Relaxed surfaces of Li2Pd2H (Cmce)

Miller indices refer to the conventional cell with roughly a = 5.7 Å, b = 8.7 Å, c = 4.3 Å. A slab's termination, or an adsorbate's site, needn't be the most stable one. Unless it was free, the lattice is the bulk crystal's, which may come from another functional.

A (010) slab (12 H, 24 Li and 24 Pd atoms), relaxed in PBEsol:
60
Lattice="7.184 0 0 1.9408 6.9169 0 0 0 27.5982" pbc="T T F"
H 7.207 0.102 7.247
H 5.543 6.77 7.245
Li 4.068 1.651 7.881
Li 6.372 3.443 7.862
Li 1.491 5.228 7.892
Li 3.753 6.902 7.957
Pd 6.562 0.878 8.521
Pd 6.184 6.003 8.526
Pd 1.623 2.658 8.602
Pd 3.935 4.227 8.599
Pd 2.974 0.838 10.237
Pd 5.254 2.548 10.184
Pd 7.484 4.335 10.198
Pd 2.587 6.048 10.232
Li 0.529 1.717 10.685
Li 2.779 3.446 10.695
Li 5.022 5.168 10.688
Li 7.341 6.903 10.7
H 5.908 1.705 11.526
H 6.825 5.185 11.538
H 2.315 1.701 11.574
H 3.233 5.191 11.579
Li 4.1 1.726 12.479
Li 6.357 3.448 12.455
Li 8.629 5.187 12.459
Li 3.74 6.912 12.466
Pd 6.535 0.876 12.915
Pd 1.645 2.582 12.92
Pd 3.896 4.328 12.937
Pd 6.182 6.039 12.909
Pd 2.931 0.853 14.683
Pd 5.224 2.607 14.689
Pd 7.511 4.318 14.662
Pd 2.577 6.065 14.678
Li 5.366 0.003 15.12
Li 7.666 1.734 15.132
Li 2.777 3.459 15.139
Li 5.049 5.198 15.143
H 7.15 0.028 16.024
H 0.989 3.455 16.019
H 3.557 0.024 16.073
H 4.581 3.461 16.06
Li 1.752 0.012 16.913
Li 4.065 1.744 16.898
Li 6.384 3.478 16.911
Li 8.627 5.2 16.903
Pd 6.491 0.891 17.361
Pd 1.635 2.598 17.366
Pd 3.922 4.311 17.4
Pd 6.152 6.099 17.414
Pd 7.471 4.42 18.999
Pd 2.6 5.988 18.997
Pd 2.903 0.851 19.077
Pd 5.222 2.643 19.072
Li 7.653 1.744 19.641
Li 5.397 0.079 19.717
Li 2.732 3.418 19.707
Li 5.034 5.203 19.736
H 2.258 1.627 20.351
H 5.863 1.876 20.353

A (010) slab (6 H, 12 Li and 12 Pd atoms), relaxed in PBEsol with the first 10 atoms held:
30
Lattice="4.3398 0 0 0 5.7251 0 0 0 26.6949" pbc="T T F"
H 2.17 0 11.579
H 0 2.863 11.579
Li 1.085 1.431 12.483
Li 1.085 4.294 12.483
Pd 3.26 0 12.914
Pd 3.249 2.863 12.914
Pd 1.091 0 14.684
Pd 1.079 2.863 14.684
Li 3.255 1.431 15.115
Li 3.255 4.294 15.115
H 4.279 0 7.283
H 2.231 2.863 7.283
Li 1.085 1.431 7.877
Li 1.085 4.294 7.877
Pd 3.287 0 8.566
Pd 3.223 2.863 8.566
Pd 1.111 0 10.228
Pd 1.058 2.863 10.228
Li 3.255 1.431 10.716
Li 3.255 4.294 10.716
H 4.327 0 16.021
H 2.183 2.863 16.021
Li 1.085 1.431 16.918
Li 1.085 4.294 16.918
Pd 3.241 0 17.359
Pd 3.269 2.863 17.359
Pd 1.109 0 19.018
Pd 1.061 2.863 19.018
Li 3.255 1.431 19.629
Li 3.255 4.294 19.629

A (221) slab (20 H, 40 Li and 40 Pd atoms), relaxed in PBEsol:
100
Lattice="5.2823 0 0 -0.9228 19.848 0 0 0 24.8005" pbc="T T F"
H 2.407 19.109 7.103
H 2.038 6.262 7.513
Li 2.413 2.368 7.794
Li 0.348 7.406 7.83
Li 5.139 0.025 7.898
Li 4.02 12.103 7.869
Li 0.729 15.052 7.853
Li 2.689 17.326 7.854
H 4.278 16.121 7.986
Li 3.786 5.035 8.076
Li 1.918 9.959 8.176
Pd 5.107 2.707 8.313
Pd 2.948 7.48 8.34
Pd 0.025 17.477 8.296
Pd 1.191 5.02 8.373
Pd 3.373 14.667 8.392
Pd 1.616 19.675 8.401
Pd 1.345 12.646 8.481
H -0.276 13.574 8.489
Pd 4.566 9.638 8.554
H 3.663 3.22 9.046
Li 3.837 1.323 10.13
Pd 1.774 16.158 10.107
H -0.802 19.812 10.109
Pd 1.189 1.303 10.16
Pd 4.79 6.33 10.192
Pd 3.123 11.294 10.216
Li 4.403 16.104 10.205
Pd 2.599 3.653 10.3
Li 2.141 6.258 10.32
H 2.073 9.947 10.325
Li 0.478 11.147 10.278
Pd 3.346 18.525 10.265
Pd 1.012 8.609 10.389
Pd -0.43 13.513 10.356
Li -0.037 3.789 10.464
Li 2.214 13.67 10.488
Li 0.684 18.513 10.468
Li 3.604 8.655 10.559
H 3.696 6.847 11.429
H 0.73 16.709 11.372
Li 0.036 0.118 12.237
Pd 2.728 0.127 12.21
Pd 1.122 5.102 12.343
Li 3.716 5.068 12.304
Pd 4.786 10.059 12.338
Li 0.636 14.98 12.299
Pd 3.315 15.03 12.319
H 0 3.796 12.4
Li 2.097 10.044 12.367
H 2.18 13.72 12.4
Li 2.263 17.395 12.434
Li 1.567 2.523 12.497
Pd 4.161 2.489 12.457
Pd 1.045 12.409 12.482
Li 3.723 12.459 12.502
Pd -0.427 17.38 12.463
Li -0.036 7.473 12.564
Pd 2.554 7.465 12.59
H 1.586 0.744 13.371
H 3.63 10.731 13.428
Li 0.755 18.784 14.241
Li 0.037 3.802 14.337
Li 3.676 8.926 14.333
Li 2.145 13.769 14.313
Pd -0.492 13.926 14.445
Pd 3.348 18.83 14.411
Li 3.141 1.334 14.48
Pd 2.683 3.938 14.5
Pd 1.014 8.914 14.535
Li 3.882 16.292 14.523
H 2.286 17.492 14.475
Pd 0.492 1.261 14.609
Pd 4.094 6.289 14.64
Li -0.043 11.335 14.596
Pd 1.236 16.145 14.584
Li 1.445 6.268 14.67
H -0.12 7.627 14.692
Pd 2.586 11.281 14.694
H 1.619 4.372 15.755
Pd -0.207 17.801 16.247
H 4.635 13.865 16.312
Pd 3.015 14.794 16.32
Pd 4.091 2.571 16.428
Pd 2.744 7.764 16.4
Pd 0.986 12.772 16.409
Pd 2.334 0.111 16.46
Pd 0.175 4.885 16.488
Pd 4.335 9.963 16.504
Li 2.441 17.48 16.625
Li 1.497 2.556 16.725
H 0.082 11.318 16.814
Li 0.144 7.566 16.902
Li 1.67 10.113 16.947
Li 3.63 12.387 16.947
Li 0.339 15.336 16.932
Li 4.934 0.185 16.97
Li 2.869 5.223 17.007
H 3.244 1.329 17.287
H 1.952 8.33 17.697

A (111) slab (8 H, 16 Li and 16 Pd atoms), relaxed in PBEsol:
40
Lattice="5.2823 0 0 2.1797 6.4796 0 0 0 26.5364" pbc="T T F"
Li 2.421 0.06 6.964
Pd 5.16 0.267 7.418
H 2.266 3.796 7.827
Li 3.912 2.488 7.905
Pd 1.296 2.397 8.169
H 3.734 0.354 8.355
Li 5.984 4.824 8.702
Pd 3.304 4.807 8.778
Pd 2.61 0.497 9.634
Li 5.269 0.566 9.801
Pd 4.889 3.077 10.342
Li 2.244 3.041 10.388
Li 3.727 5.234 11.326
Pd 6.333 5.215 11.331
H 3.764 3.231 11.645
H 2.192 6.468 11.683
Li 3.747 1.244 11.954
Pd 1.142 1.268 11.994
Pd 2.626 3.433 12.932
Li 5.281 3.435 12.936
Li 2.181 5.951 13.601
Pd 4.836 5.953 13.604
Pd 4.14 1.638 14.542
Li 1.535 1.663 14.582
H 5.27 2.918 14.853
H 3.698 6.155 14.891
Li 3.735 4.152 15.21
Pd 6.411 4.171 15.206
Li 5.218 6.346 16.148
Pd 2.573 6.309 16.195
Li 5.296 2.34 16.736
Pd 2.672 2.409 16.903
Pd 4.158 4.579 17.759
Li 6.761 4.562 17.834
H 1.549 2.553 18.181
Pd 3.986 0.51 18.367
Li 1.37 0.418 18.631
H 5.196 5.591 18.71
Pd 5.404 2.64 19.119
Li 2.861 2.847 19.572

A (001) slab (12 H, 24 Li and 24 Pd atoms), relaxed in PBEsol:
60
Lattice="5.2823 0 0 -0.9228 9.6231 0 0 0 27.2993" pbc="T T F"
H 0.297 0.106 7.107
Li 3.858 0.672 7.934
Li 2.172 3.112 8.021
Li 4.402 7.974 8.03
Li 0.583 5.536 8.096
Pd 1.167 0.697 8.346
Pd 1.767 7.92 8.35
Pd 4.833 3.137 8.364
Pd 3.201 5.498 8.418
H 3.559 2.23 9.097
H 0.516 7.169 9.258
Li -0.039 1.693 10.391
Pd 2.603 1.671 10.382
Pd 1.095 4.108 10.351
Li 3.719 4.075 10.418
Pd -0.519 6.493 10.406
Li 2.13 6.515 10.438
Li 0.602 8.88 10.419
Pd 3.242 8.91 10.368
H 2.189 4.814 11.482
H 4.348 9.622 11.467
Li 4.378 7.925 12.547
Pd 1.121 0.726 12.562
Li 3.747 0.716 12.55
Li 2.191 3.12 12.558
Pd 4.864 3.132 12.559
Li 0.64 5.522 12.551
Pd 3.295 5.522 12.605
Pd 1.752 7.943 12.573
H 3.731 2.406 13.65
H 0.628 7.217 13.65
Li -0.011 1.692 14.741
Pd 2.598 1.68 14.74
Pd 1.059 4.085 14.738
Li 3.715 4.095 14.749
Pd -0.495 6.491 14.726
Li 0.617 8.913 14.749
Pd 3.245 8.913 14.695
Li 2.162 6.51 14.753
H 2.191 4.813 15.833
H 4.35 9.621 15.818
Pd 1.085 0.704 16.949
Li 3.743 0.737 16.881
Li 2.219 3.119 16.909
Pd 4.859 3.141 16.917
Pd 3.297 5.525 16.932
Li 0.655 5.554 16.88
Pd 1.776 7.942 16.893
Li 4.409 7.919 16.861
H 0.741 7.265 18.042
H 3.903 2.582 18.203
Pd 2.629 1.675 18.936
Pd -0.51 6.515 18.95
Pd 3.339 8.936 18.881
Pd 1.012 4.115 18.953
Li 0.674 8.898 19.203
Li 0.007 1.7 19.279
Li 2.137 6.461 19.269
Li 3.604 4.139 19.366
H 1.883 4.706 20.192

A (100) slab (8 H, 16 Li and 16 Pd atoms), relaxed in PBEsol:
40
Lattice="4.3398 0 0 0 8.8788 0 0 0 25.7302" pbc="T T F"
Li 0.918 5.287 7.206
Li 3.088 8.031 7.206
H 0.304 0.282 8.083
H 2.474 4.157 8.083
Pd 3.392 1.36 8.594
Pd 1.223 3.079 8.594
Pd 3.091 5.729 8.588
Pd 0.921 7.589 8.588
Li 1.122 0.89 9.965
Li 3.292 3.55 9.965
Li 1.016 5.326 9.982
Li 3.186 7.992 9.982
Pd 3.258 1.323 11.425
Pd 1.088 3.116 11.425
H 4.314 4.447 11.447
Pd 3.213 5.777 11.445
Pd 1.043 7.541 11.445
H 2.144 8.871 11.447
Li 1.063 0.905 12.858
Li 3.233 3.534 12.858
Li 1.063 5.344 12.872
Li 3.233 7.974 12.872
H 4.314 0.007 14.283
Pd 3.213 1.337 14.285
Pd 1.043 3.102 14.285
H 2.144 4.432 14.283
Pd 3.258 5.763 14.305
Pd 1.088 7.555 14.305
Li 1.016 0.886 15.748
Li 3.186 3.553 15.748
Li 1.122 5.329 15.765
Li 3.292 7.989 15.765
Pd 3.091 1.29 17.142
Pd 0.921 3.149 17.142
Pd 3.392 5.8 17.136
Pd 1.223 7.519 17.136
H 0.304 4.722 17.648
H 2.474 8.596 17.648
Li 0.918 0.847 18.524
Li 3.088 3.592 18.524
